Relaxed point defects in B4C (R-3m)

Each is one defect in a periodic cell, named by the atoms that it adds and removes. Nearby atoms may have rearranged, and its site needn't be the most stable one. Unless it was free, the lattice is the bulk crystal's, which may come from another functional.

One interstitial B atom (B97C24, charge +3), loosely relaxed in r2SCAN:
121
Lattice="-5.6324 3.2519 8.0507 -5.6324 -3.2519 -8.0507 0 -6.5037 8.0507" pbc="T T T"
B -5.619 -4.298 -6.683
B -6.533 -2.718 -6.682
B -4.707 -2.719 -6.685
B -5.625 -4.873 -3.724
B -7.035 -2.435 -3.724
B -4.217 -2.435 -3.728
C -5.625 -3.248 -3.393
B -5.627 -7.553 -2.66
B -6.542 -5.977 -2.663
B -4.718 -5.974 -2.662
B -8.446 -2.677 -2.662
B -2.812 -2.672 -2.665
B -9.355 -1.096 -2.659
B -7.532 -1.1 -2.66
B -3.721 -1.099 -2.664
B -1.898 -1.096 -2.655
C -5.633 -3.252 -2.085
C -5.652 -3.264 -0.742
B -7.051 -4.071 -0.372
B -4.239 -4.053 -0.361
B -5.63 -1.646 -0.36
B -5.623 -8.121 0.303
B -7.029 -5.709 0.288
B -4.243 -5.708 0.294
B -8.457 -3.234 0.289
B -2.784 -3.209 0.284
B -9.845 -0.811 0.303
B -7.063 -0.821 0.295
B -4.172 -0.806 0.283
B -1.393 -0.806 0.306
C -5.633 -6.497 0.669
C -8.442 -1.631 0.669
C -2.799 -1.615 0.676
B -7.512 -4.338 1.306
B -3.767 -4.295 1.307
B -5.604 -1.111 1.308
B -8.43 -5.931 1.373
B -2.837 -5.928 1.375
B -9.351 -4.335 1.374
B -1.905 -4.315 1.369
B -5.405 -3.114 1.351
B -6.553 0.508 1.375
B -4.689 0.508 1.37
C -5.632 -6.516 1.997
C -8.458 -1.619 1.997
C -2.783 -1.606 2.008
B -6.525 -3.764 2.663
B -4.683 -3.775 2.753
B -5.614 -2.166 2.754
C -5.624 -6.495 3.326
C -8.438 -1.621 3.326
C -2.809 -1.62 3.336
B -7.029 -7.308 3.7
B -4.223 -7.308 3.699
B -5.623 -4.911 3.729
B -9.846 -2.431 3.698
B -7.066 -2.411 3.731
B -1.4 -2.432 3.698
B -8.443 -0.002 3.698
B -2.807 0.003 3.699
B -4.167 -2.403 3.781
B -8.444 -6.494 4.335
B -2.808 -6.494 4.338
B -9.847 -4.066 4.333
B -7.058 -4.076 4.348
B -1.405 -4.068 4.332
B -7.029 0.815 4.337
B -4.223 0.816 4.332
B -4.185 -4.076 4.396
B -5.622 -1.583 4.398
C -8.439 -4.872 4.706
C -2.801 -4.879 4.719
C -5.625 0.015 4.72
B -5.632 -4.318 5.398
B -6.557 -2.718 5.399
B -4.715 -2.721 5.426
C -8.451 -4.879 6.037
C -2.79 -4.885 6.05
C -5.625 0.027 6.051
B -6.556 -7.026 6.661
B -4.7 -7.029 6.659
B -5.629 -5.461 6.678
B -9.363 -2.163 6.659
B -3.729 -2.151 6.686
B -1.91 -2.165 6.653
B -7.544 -2.143 6.678
B -8.439 -0.556 6.658
B -2.829 -0.572 6.653
C -8.437 -4.87 7.363
C -2.813 -4.876 7.372
C -5.629 0.002 7.373
B -9.845 -5.683 7.723
B -7.046 -5.69 7.733
B -4.209 -5.681 7.725
B -1.402 -5.681 7.728
B -8.453 -3.255 7.731
B -2.815 -3.261 7.731
B -7.027 -0.801 7.724
B -4.23 -0.805 7.731
B -5.623 1.626 7.727
B -5.628 -4.881 8.384
B -7.043 -2.433 8.382
B -4.227 -2.442 8.381
C -5.638 -3.254 8.755
C -5.631 -3.25 10.084
B -9.353 -5.398 10.686
B -7.529 -5.404 10.699
B -3.72 -5.404 10.696
B -1.896 -5.398 10.687
B -8.446 -3.817 10.7
B -2.807 -3.82 10.695
B -6.543 -0.518 10.694
B -4.712 -0.521 10.693
B -5.624 1.058 10.686
C -5.627 -3.248 11.404
B -7.027 -4.055 11.757
B -4.225 -4.055 11.753
B -5.627 -1.631 11.751
B -6.539 -3.774 14.714
B -4.712 -3.774 14.714
B -5.625 -2.194 14.713

One interstitial B atom (B97C24, charge -1), relaxed in r2SCAN:
121
Lattice="-5.6324 3.2519 8.0507 -5.6324 -3.2519 -8.0507 0 -6.5037 8.0507" pbc="T T T"
B -5.628 -4.306 -6.677
B -6.548 -2.716 -6.679
B -4.739 -2.738 -6.705
B -5.638 -4.867 -3.706
B -4.286 -2.497 -3.709
B -7.038 -2.445 -3.723
C -5.661 -3.25 -3.339
B -5.634 -7.553 -2.657
B -6.551 -5.983 -2.648
B -4.728 -5.977 -2.645
B -8.449 -2.68 -2.649
B -2.816 -2.693 -2.599
B -9.35 -1.113 -2.644
B -7.547 -1.112 -2.642
B -3.735 -1.077 -2.599
B -1.894 -1.076 -2.6
C -5.687 -3.262 -1.99
C -5.628 -3.264 -0.654
B -7.036 -4.062 -0.308
B -4.236 -4.055 -0.304
B -5.636 -1.644 -0.31
B -5.634 -8.107 0.307
B -7.036 -5.694 0.303
B -4.236 -5.697 0.301
B -8.446 -3.241 0.274
B -2.815 -3.243 0.324
B -9.834 -0.83 0.311
B -7.062 -0.827 0.31
B -4.219 -0.812 0.325
B -1.414 -0.812 0.325
C -5.629 -6.488 0.652
C -8.445 -1.647 0.652
C -2.817 -1.626 0.685
B -6.524 0.514 1.346
B -8.448 -5.901 1.396
B -2.816 -5.901 1.35
B -7.549 -4.351 1.378
B -3.725 -4.353 1.377
B -1.903 -4.353 1.377
B -9.343 -4.346 1.38
B -5.637 -1.055 1.373
B -4.715 0.534 1.373
C -5.686 -6.493 1.989
C -8.459 -1.798 1.993
C -2.816 -1.61 2.017
B -6.549 -3.775 2.645
B -4.723 -3.776 2.648
B -5.636 -2.198 2.654
C -5.66 -6.504 3.339
C -8.451 -1.664 3.328
C -2.814 -1.619 3.343
B -7.038 -7.307 3.723
B -4.289 -7.257 3.707
B -5.636 -4.886 3.706
B -9.845 -2.436 3.724
B -7.052 -2.437 3.717
B -4.22 -2.432 3.704
B -1.411 -2.434 3.705
B -8.448 -0.081 3.706
B -2.816 0 3.703
B -8.448 -6.501 4.346
B -2.816 -6.419 4.344
B -9.851 -4.065 4.344
B -7.043 -4.068 4.344
B -4.211 -4.062 4.331
B -1.418 -4.064 4.325
B -5.627 -1.613 4.343
B -6.977 0.758 4.344
B -4.226 0.806 4.326
C -8.449 -4.881 4.706
C -2.811 -4.837 4.72
C -5.605 0.004 4.709
B -5.627 -4.302 5.395
B -6.54 -2.723 5.4
B -4.714 -2.724 5.403
C -8.448 -4.891 6.031
C -2.804 -4.703 6.055
C -5.577 -0.007 6.059
B -6.548 -7.034 6.675
B -4.74 -7.014 6.702
B -5.627 -5.446 6.675
B -1.921 -2.155 6.669
B -9.359 -2.147 6.672
B -7.538 -2.147 6.672
B -3.715 -2.149 6.671
B -8.447 -0.599 6.697
B -2.816 -0.6 6.653
C -8.446 -4.874 7.363
C -2.82 -4.854 7.396
C -5.634 -0.013 7.396
B -9.849 -5.688 7.723
B -7.044 -5.688 7.723
B -4.202 -5.674 7.739
B -1.429 -5.671 7.736
B -8.448 -3.257 7.724
B -7.027 -0.803 7.747
B -4.228 -0.807 7.746
B -5.63 1.606 7.741
B -2.817 -3.26 7.775
B -5.628 -4.857 8.358
B -7.027 -2.445 8.352
B -4.227 -2.439 8.357
C -5.635 -3.237 8.703
C -5.577 -3.239 10.038
B -9.371 -5.427 10.648
B -7.529 -5.425 10.647
B -8.448 -3.805 10.647
B -3.717 -5.388 10.69
B -1.913 -5.388 10.692
B -2.814 -3.82 10.698
B -6.535 -0.523 10.694
B -4.712 -0.517 10.696
B -5.628 1.054 10.705
C -5.602 -3.25 11.388
B -4.225 -4.055 11.771
B -6.976 -4.002 11.76
B -5.625 -1.633 11.755
B -8.447 -4.873 12.069
B -4.716 -3.784 14.727
B -5.635 -2.194 14.725
B -6.525 -3.763 14.753

One interstitial B atom (B97C24, charge +2, atomic moments summing to 0.7 μB), relaxed in r2SCAN:
121
Lattice="-5.6324 3.2519 8.0507 -5.6324 -3.2519 -8.0507 0 -6.5037 8.0507" pbc="T T T"
B -5.621 -4.298 -6.687
B -6.534 -2.718 -6.686
B -4.707 -2.719 -6.689
B -4.213 -2.434 -3.751
B -5.623 -4.871 -3.739
B -7.032 -2.434 -3.74
C -5.613 -3.24 -3.458
B -5.626 -7.547 -2.662
B -6.543 -5.969 -2.665
B -4.715 -5.97 -2.666
B -8.442 -2.679 -2.664
B -2.814 -2.674 -2.673
B -9.351 -1.097 -2.663
B -7.529 -1.096 -2.667
B -3.724 -1.099 -2.673
B -1.899 -1.097 -2.661
C -5.657 -3.258 -2.151
C -5.67 -3.264 -0.817
B -7.036 -4.057 -0.372
B -4.26 -4.042 -0.385
B -5.635 -1.661 -0.393
B -5.623 -8.12 0.302
B -7.03 -5.693 0.297
B -4.247 -5.69 0.289
B -8.445 -3.239 0.299
B -2.802 -3.214 0.282
B -9.845 -0.811 0.3
B -7.049 -0.835 0.291
B -4.188 -0.82 0.279
B -1.396 -0.806 0.303
C -5.633 -6.499 0.67
C -8.445 -1.629 0.668
C -2.798 -1.614 0.676
B -7.514 -4.339 1.335
B -3.77 -4.294 1.307
B -5.601 -1.121 1.305
B -8.439 -5.925 1.373
B -2.836 -5.912 1.375
B -9.353 -4.344 1.374
B -1.914 -4.324 1.371
B -5.362 -3.129 1.439
B -6.539 0.499 1.376
B -4.701 0.502 1.37
C -5.631 -6.507 1.996
C -8.451 -1.622 1.995
C -2.793 -1.61 2.007
B -6.548 -3.783 2.692
B -4.67 -3.78 2.801
B -5.608 -2.166 2.787
C -5.624 -6.491 3.326
C -8.434 -1.623 3.325
C -2.813 -1.624 3.337
B -7.032 -7.305 3.693
B -4.217 -7.306 3.688
B -9.843 -2.434 3.693
B -7.063 -2.418 3.748
B -1.401 -2.433 3.693
B -8.437 0.001 3.687
B -2.809 0.003 3.693
B -5.625 -4.911 3.755
B -4.167 -2.405 3.815
B -8.444 -6.493 4.331
B -2.805 -6.493 4.333
B -9.847 -4.066 4.332
B -1.404 -4.065 4.331
B -7.027 0.816 4.332
B -4.222 0.816 4.331
B -7.049 -4.073 4.378
B -4.186 -4.075 4.423
B -5.621 -1.587 4.415
C -8.442 -4.874 4.713
C -2.795 -4.881 4.728
C -5.624 0.018 4.726
B -5.63 -4.312 5.426
B -6.551 -2.718 5.422
B -4.713 -2.719 5.452
C -8.45 -4.878 6.044
C -2.789 -4.885 6.059
C -5.627 0.027 6.057
B -4.71 -7.028 6.65
B -6.546 -7.022 6.653
B -5.628 -5.456 6.686
B -9.357 -2.152 6.653
B -3.731 -2.151 6.699
B -1.912 -2.156 6.659
B -7.539 -2.142 6.685
B -8.444 -0.562 6.652
B -2.827 -0.576 6.659
C -8.436 -4.868 7.37
C -2.815 -4.875 7.38
C -5.632 0.002 7.378
B -9.846 -5.683 7.721
B -7.044 -5.697 7.737
B -4.212 -5.69 7.729
B -1.403 -5.681 7.726
B -2.814 -3.257 7.739
B -8.457 -3.248 7.732
B -7.035 -0.798 7.728
B -4.229 -0.804 7.74
B -5.625 1.628 7.724
B -5.628 -4.883 8.38
B -7.043 -2.431 8.377
B -4.231 -2.443 8.379
C -5.641 -3.258 8.749
C -5.632 -3.25 10.077
B -9.342 -5.392 10.673
B -7.522 -5.402 10.69
B -3.725 -5.405 10.69
B -1.902 -5.394 10.679
B -8.44 -3.812 10.691
B -2.812 -3.818 10.69
B -6.544 -0.522 10.691
B -4.712 -0.525 10.691
B -5.623 1.05 10.679
C -5.624 -3.245 11.399
B -7.024 -4.054 11.75
B -4.225 -4.055 11.749
B -5.626 -1.63 11.75
B -6.54 -3.773 14.71
B -4.711 -3.774 14.71
B -5.625 -2.191 14.712

One interstitial B atom (B97C24, charge -2, atomic moments summing to 0.6 μB), loosely relaxed in r2SCAN:
121
Lattice="-5.6324 3.2519 8.0507 -5.6324 -3.2519 -8.0507 0 -6.5037 8.0507" pbc="T T T"
B -7.062 -2.456 -3.746
B -4.25 -2.456 -3.747
B -5.655 -4.908 -3.636
C -5.655 -3.261 -3.354
B -2.842 -2.688 -2.685
B -7.557 -1.105 -2.683
B -3.753 -1.105 -2.684
B -1.927 -1.11 -2.7
B -5.656 -7.58 -2.638
B -6.566 -6.022 -2.601
B -4.744 -6.023 -2.599
C -5.656 -3.248 -2.023
C -5.656 -3.259 -0.699
B -5.655 -1.617 -0.356
B -7.064 -4.059 -0.331
B -4.247 -4.058 -0.331
B -9.736 -0.815 0.067
B -1.575 -0.815 0.066
B -5.655 -8.16 0.302
B -7.066 -5.691 0.314
B -4.245 -5.691 0.313
B -8.461 -3.191 0.286
B -2.849 -3.19 0.285
B -7.068 -0.84 0.286
B -4.242 -0.839 0.287
C -8.422 -1.581 0.585
C -2.889 -1.581 0.582
C -5.656 -6.525 0.668
B -5.655 -1.054 1.337
B -6.57 0.511 1.335
B -4.741 0.512 1.336
B -8.478 -5.916 1.362
B -2.833 -5.915 1.361
B -9.38 -4.323 1.367
B -7.563 -4.329 1.356
B -3.747 -4.329 1.356
B -1.929 -4.323 1.367
B -10.437 -1.217 1.581
B -0.873 -1.22 1.579
C -8.965 -1.564 1.937
C -2.344 -1.565 1.934
C -5.656 -6.508 1.995
B -6.57 -3.758 2.622
B -4.74 -3.757 2.623
B -5.655 -2.188 2.614
B -0.944 -3.808 2.695
B -0.022 -2.295 2.793
C -5.655 -6.501 3.318
C -8.519 -1.68 3.31
C -2.791 -1.68 3.308
B -7.116 -2.403 3.647
B -4.195 -2.401 3.648
B -7.061 -7.319 3.678
B -4.25 -7.319 3.678
B -5.654 -4.869 3.68
B -8.484 -0.066 3.676
B -2.827 -0.067 3.677
B -9.828 -2.457 3.83
B -1.482 -2.456 3.829
B -8.472 -6.507 4.309
B -2.838 -6.507 4.308
B -7.066 -4.056 4.305
B -4.244 -4.054 4.306
B -5.656 -1.633 4.301
B -7.068 0.784 4.304
B -4.242 0.784 4.305
B -9.876 -4.102 4.378
B -1.435 -4.101 4.377
C -8.455 -4.901 4.683
C -2.856 -4.901 4.683
C -5.656 -0.006 4.688
B -5.655 -4.293 5.367
B -6.572 -2.72 5.356
B -4.739 -2.719 5.357
B -2.836 0.564 5.367
B -3.75 2.142 5.351
C -8.451 -4.877 6.008
C -2.861 -4.876 6.008
C -5.656 0.012 6.014
B -6.564 -7.023 6.642
B -4.747 -7.023 6.642
B -5.656 -5.444 6.637
B -9.377 -2.164 6.683
B -3.759 -2.15 6.655
B -1.935 -2.165 6.684
B -7.553 -2.149 6.655
B -8.476 -0.579 6.654
B -2.836 -0.58 6.654
C -8.452 -4.851 7.333
C -2.859 -4.852 7.332
C -5.656 0.023 7.345
B -9.86 -5.671 7.644
B -1.45 -5.671 7.643
B -7.059 -5.69 7.7
B -4.252 -5.689 7.701
B -8.46 -3.251 7.728
B -2.852 -3.252 7.729
B -7.066 -0.794 7.715
B -4.246 -0.794 7.715
B -5.655 1.632 7.781
B -5.656 -4.874 8.335
B -7.054 -2.425 8.353
B -4.257 -2.425 8.354
C -5.656 -3.247 8.715
B -10.304 -5.972 9.343
B -1.006 -5.974 9.343
C -5.655 -3.263 10.041
B -9.367 -5.399 10.663
B -7.563 -5.432 10.665
B -3.749 -5.433 10.665
B -1.944 -5.4 10.665
B -8.464 -3.826 10.675
B -2.846 -3.828 10.675
B -4.736 -0.556 10.747
C -5.655 -3.273 11.371
B -7.061 -4.085 11.72
B -4.249 -4.086 11.72
B -5.656 -1.664 11.772
B -6.553 -3.756 14.638
B -4.757 -3.756 14.639
B -5.655 -2.203 14.685

One interstitial C atom (B96C25, charge +2), loosely relaxed in r2SCAN:
121
Lattice="-5.6324 3.2519 8.0507 -5.6324 -3.2519 -8.0507 0 -6.5037 8.0507" pbc="T T T"
B -5.627 -4.309 -6.683
B -6.535 -2.732 -6.704
B -4.713 -2.729 -6.681
B -6.933 -2.493 -3.927
B -5.609 -4.846 -3.704
B -4.237 -2.476 -3.705
C -5.639 -3.246 -3.359
B -5.627 -7.553 -2.657
B -6.519 -5.964 -2.657
B -2.813 -2.695 -2.651
B -3.724 -1.131 -2.654
B -1.9 -1.108 -2.655
B -4.706 -5.97 -2.649
C -5.945 -3.056 -1.967
C -7.196 -2.272 -1.983
B -7.487 -5.388 -1.368
B -4.702 -0.58 -1.362
B -8.356 -3.822 -1.285
B -6.509 -0.632 -1.288
C -5.553 -3.297 -0.628
B -4.221 -4.068 -0.321
B -6.949 -4.062 -0.229
B -5.581 -1.715 -0.219
B -5.623 -8.125 0.303
B -7.016 -5.707 0.328
B -4.203 -5.701 0.311
B -2.798 -3.268 0.314
B -9.842 -0.823 0.314
B -4.195 -0.828 0.334
B -1.407 -0.825 0.301
B -8.425 -3.236 0.376
B -7.047 -0.848 0.382
C -5.616 -6.514 0.669
C -8.45 -1.63 0.722
C -2.799 -1.639 0.676
B -8.448 -5.92 1.349
B -2.8 -5.944 1.379
B -9.36 -4.356 1.377
B -7.533 -4.364 1.412
B -3.706 -4.366 1.369
B -1.885 -4.362 1.38
B -5.62 -1.05 1.415
B -6.542 0.526 1.38
B -4.728 0.517 1.357
C -5.598 -6.5 1.988
C -2.8 -1.654 1.996
C -8.448 -1.629 2.056
B -4.706 -3.785 2.643
B -6.535 -3.783 2.665
B -5.624 -2.206 2.667
C -5.621 -6.502 3.318
C -2.809 -1.628 3.326
C -8.43 -1.636 3.37
B -7.025 -7.285 3.616
B -2.825 -0.024 3.64
B -4.225 -7.329 3.708
B -5.617 -4.89 3.704
B -9.845 -2.436 3.707
B -7.032 -2.442 3.726
B -4.206 -2.443 3.707
B -1.396 -2.429 3.707
B -8.443 -0.013 3.708
B -2.816 -6.508 4.339
B -8.488 -6.433 4.265
B -9.852 -4.063 4.335
B -7.03 -4.07 4.35
B -4.202 -4.078 4.335
B -1.406 -4.061 4.338
B -7.036 0.804 4.337
B -4.288 0.818 4.287
B -5.621 -1.63 4.352
C -8.442 -4.869 4.704
C -2.805 -4.886 4.69
C -5.626 -0.008 4.708
B -7.601 -7.526 5.263
B -2.879 0.623 5.3
B -5.617 -4.323 5.394
B -6.524 -2.737 5.414
B -4.698 -2.732 5.396
C -8.45 -4.863 6.036
C -2.807 -4.885 6.01
C -5.64 -0.004 6.04
B -5.625 -5.488 6.65
B -9.347 -2.155 6.67
B -7.52 -2.161 6.675
B -3.7 -2.146 6.651
B -8.437 -0.584 6.673
C -2.819 -4.878 7.341
C -8.44 -4.895 7.359
C -5.615 0.002 7.363
B -9.847 -5.69 7.728
B -7.074 -5.726 7.738
B -4.213 -5.709 7.713
B -1.414 -5.687 7.713
B -8.433 -3.266 7.733
B -2.797 -3.256 7.707
B -7.021 -0.82 7.736
B -4.215 -0.772 7.737
B -5.626 1.618 7.725
B -5.64 -4.891 8.334
B -4.22 -2.434 8.333
B -7.021 -2.453 8.366
C -5.603 -3.275 8.688
C -5.652 -3.243 10.014
B -1.956 -5.373 10.612
B -9.36 -5.416 10.701
B -7.539 -5.406 10.698
B -3.751 -5.401 10.665
B -8.448 -3.836 10.698
B -2.836 -3.808 10.654
B -6.537 -0.521 10.697
B -4.721 -0.524 10.698
B -5.622 1.059 10.701
C -5.655 -3.236 11.345
B -4.273 -4.033 11.696
B -7.039 -4.064 11.753
B -5.635 -1.627 11.751
B -3.811 -4.296 13.368
B -6.542 -3.784 14.713
B -4.721 -3.774 14.726
B -5.626 -2.197 14.715

One interstitial C atom (B96C25, charge -2), loosely relaxed in r2SCAN:
121
Lattice="-5.6324 3.2519 8.0507 -5.6324 -3.2519 -8.0507 0 -6.5037 8.0507" pbc="T T T"
B -6.528 -2.742 -6.68
B -4.7 -2.731 -6.686
B -6.956 -2.56 -3.88
B -5.609 -4.812 -3.707
B -4.222 -2.46 -3.725
C -5.567 -3.202 -3.414
B -2.808 -2.673 -2.669
B -3.723 -1.109 -2.67
B -1.893 -1.106 -2.662
B -5.625 -7.539 -2.641
B -4.703 -5.957 -2.646
B -6.52 -5.947 -2.634
B -7.494 -1.135 -2.601
C -7.484 -2.78 -2.343
C -6.119 -3.156 -2.062
B -7.491 -5.429 -1.3
B -8.364 -3.901 -1.219
C -5.662 -3.29 -0.687
B -4.258 -4.019 -0.362
B -5.63 -1.674 -0.319
B -6.955 -4.075 -0.164
B -5.619 -8.126 0.322
B -4.206 -5.672 0.304
B -2.794 -3.243 0.284
B -9.839 -0.821 0.294
B -7.025 -0.809 0.311
B -4.219 -0.823 0.291
B -1.393 -0.835 0.304
B -7.007 -5.722 0.383
B -8.418 -3.268 0.408
C -5.59 -6.518 0.704
C -8.431 -1.623 0.694
C -2.808 -1.62 0.663
B -3.71 -4.335 1.347
B -1.873 -4.326 1.343
B -8.42 -5.946 1.416
B -2.792 -5.905 1.36
B -9.336 -4.384 1.444
B -7.518 -4.385 1.448
B -11.245 -1.066 1.359
B -5.617 -1.047 1.363
B -6.53 0.541 1.367
C -5.607 -6.51 2.032
C -8.434 -1.614 2.023
C -2.827 -1.627 1.99
B -4.703 -3.781 2.649
B -6.523 -3.786 2.681
B -5.621 -2.2 2.651
C -8.433 -1.625 3.345
C -2.82 -1.643 3.319
C -5.628 -6.499 3.356
B -2.918 -0.023 3.633
B -7.031 -7.345 3.699
B -4.211 -7.314 3.695
B -5.613 -4.884 3.726
B -9.842 -2.428 3.72
B -7.026 -2.431 3.717
B -4.216 -2.433 3.709
B -1.399 -2.412 3.717
B -8.431 0.017 3.693
B -4.365 0.812 4.06
B -8.444 -6.556 4.345
B -2.806 -6.494 4.331
B -4.205 -4.056 4.349
B -5.624 -1.57 4.336
B -7.017 0.793 4.347
B -9.842 -4.069 4.362
B -7.026 -4.066 4.36
B -1.403 -4.045 4.351
C -5.651 0.045 4.62
C -8.429 -4.915 4.718
C -2.803 -4.87 4.715
B -5.615 -4.284 5.408
B -6.526 -2.702 5.402
B -4.702 -2.696 5.413
B -3.553 0.402 5.499
C -5.061 0.067 5.945
C -8.432 -4.888 6.044
C -2.799 -4.879 6.04
B -6.527 -6.986 6.683
B -4.72 -7.044 6.655
B -5.622 -5.436 6.67
B -3.696 -2.165 6.731
B -9.347 -2.125 6.668
B -7.516 -2.123 6.663
B -8.43 -0.555 6.654
C -5.528 -0.034 7.317
C -8.437 -4.86 7.367
C -2.8 -4.885 7.369
B -9.842 -5.683 7.723
B -7.032 -5.668 7.737
B -4.216 -5.693 7.702
B -1.401 -5.699 7.736
B -8.429 -3.23 7.724
B -6.954 -0.76 7.67
B -5.602 1.573 7.711
B -2.789 -3.278 7.771
B -4.229 -0.809 7.862
B -5.621 -4.86 8.348
B -7.014 -2.41 8.345
B -4.197 -2.457 8.417
C -5.622 -3.251 8.719
B -4.714 -5.961 9.369
C -5.644 -3.231 10.043
B -3.723 -5.364 10.585
B -9.338 -5.393 10.687
B -7.521 -5.387 10.696
B -1.92 -5.413 10.677
B -8.435 -3.808 10.684
B -2.804 -3.833 10.691
B -6.535 -0.512 10.702
B -4.71 -0.528 10.731
B -5.616 1.055 10.708
C -5.649 -3.214 11.367
B -4.241 -4.035 11.675
B -7.032 -4.055 11.751
B -5.631 -1.618 11.772
B -3.83 -4.343 13.377
B -6.54 -3.79 14.722
B -4.743 -3.76 14.701
B -5.633 -2.187 14.733

One interstitial C atom (B96C25, charge +1, atomic moments summing to 0.7 μB), loosely relaxed in r2SCAN:
121
Lattice="-5.6324 3.2519 8.0507 -5.6324 -3.2519 -8.0507 0 -6.5037 8.0507" pbc="T T T"
B -5.624 -4.312 -6.687
B -6.537 -2.734 -6.712
B -4.713 -2.729 -6.685
B -6.924 -2.492 -3.948
B -5.612 -4.851 -3.718
B -4.249 -2.479 -3.701
C -5.654 -3.28 -3.386
B -5.628 -7.555 -2.661
B -6.53 -5.969 -2.664
B -4.715 -5.97 -2.657
B -1.903 -1.112 -2.653
B -8.446 -2.663 -2.643
B -2.816 -2.698 -2.65
B -3.73 -1.131 -2.644
C -5.912 -2.982 -1.998
C -6.98 -2.019 -1.978
B -6.471 -0.6 -1.258
B -4.674 -0.562 -1.328
C -5.561 -3.264 -0.642
B -6.988 -4.06 -0.288
B -4.242 -4.069 -0.331
B -5.572 -1.716 -0.174
B -5.627 -8.128 0.296
B -7.029 -5.699 0.307
B -4.214 -5.703 0.306
B -8.439 -3.257 0.329
B -2.81 -3.269 0.312
B -9.841 -0.826 0.307
B -1.405 -0.831 0.302
B -7.043 -0.84 0.408
B -4.187 -0.821 0.36
C -5.628 -6.516 0.652
C -8.451 -1.643 0.706
C -2.793 -1.646 0.694
B -8.457 -5.927 1.339
B -2.811 -5.945 1.379
B -9.365 -4.363 1.366
B -7.534 -4.365 1.382
B -3.719 -4.366 1.364
B -1.897 -4.366 1.376
B -5.62 -1.04 1.437
B -6.541 0.53 1.398
B -4.724 0.525 1.381
C -5.602 -6.495 1.971
C -8.453 -1.644 2.038
C -2.796 -1.646 2.018
B -4.707 -3.782 2.646
B -6.538 -3.781 2.651
B -5.622 -2.204 2.677
C -5.612 -6.494 3.301
C -2.81 -1.617 3.345
C -8.434 -1.636 3.356
B -7.028 -7.278 3.563
B -4.231 -7.33 3.713
B -5.622 -4.889 3.698
B -9.85 -2.441 3.698
B -7.035 -2.441 3.722
B -4.207 -2.443 3.719
B -1.397 -2.437 3.701
B -8.447 -0.016 3.712
B -2.804 -0.002 3.684
B -2.82 -6.51 4.346
B -8.483 -6.431 4.253
B -9.854 -4.063 4.331
B -7.035 -4.071 4.341
B -4.208 -4.081 4.339
B -1.407 -4.069 4.334
B -7.031 0.801 4.344
B -4.242 0.824 4.315
B -5.62 -1.63 4.359
C -8.444 -4.867 4.698
C -2.808 -4.887 4.701
C -5.608 -0.002 4.714
B -7.599 -7.513 5.185
B -5.625 -4.331 5.393
B -6.533 -2.74 5.411
B -4.711 -2.744 5.405
C -8.45 -4.868 6.031
C -2.81 -4.886 6.023
C -5.629 -0.007 6.044
B -5.614 -5.496 6.662
B -9.355 -2.159 6.667
B -7.528 -2.164 6.676
B -3.725 -2.166 6.666
B -1.883 -2.146 6.666
B -8.447 -0.589 6.674
B -2.815 -0.608 6.706
C -8.436 -4.9 7.355
C -2.816 -4.886 7.353
C -5.628 -0.009 7.367
B -9.85 -5.693 7.721
B -7.065 -5.728 7.749
B -4.204 -5.702 7.741
B -1.411 -5.695 7.711
B -8.44 -3.27 7.731
B -2.808 -3.264 7.711
B -7.032 -0.823 7.735
B -4.234 -0.816 7.733
B -5.624 1.611 7.721
B -4.23 -2.455 8.347
B -5.637 -4.893 8.352
B -7.03 -2.457 8.367
C -5.622 -3.28 8.707
C -5.653 -3.252 10.032
B -1.956 -5.378 10.601
B -2.838 -3.808 10.637
B -9.363 -5.417 10.705
B -7.54 -5.406 10.709
B -3.742 -5.395 10.682
B -8.451 -3.838 10.704
B -6.541 -0.532 10.691
B -4.719 -0.532 10.69
B -5.624 1.048 10.694
C -5.653 -3.246 11.361
B -4.262 -4.041 11.711
B -5.633 -1.633 11.749
B -7.041 -4.066 11.76
B -3.783 -4.305 13.386
B -6.544 -3.79 14.713
B -4.721 -3.773 14.715
B -5.631 -2.202 14.709
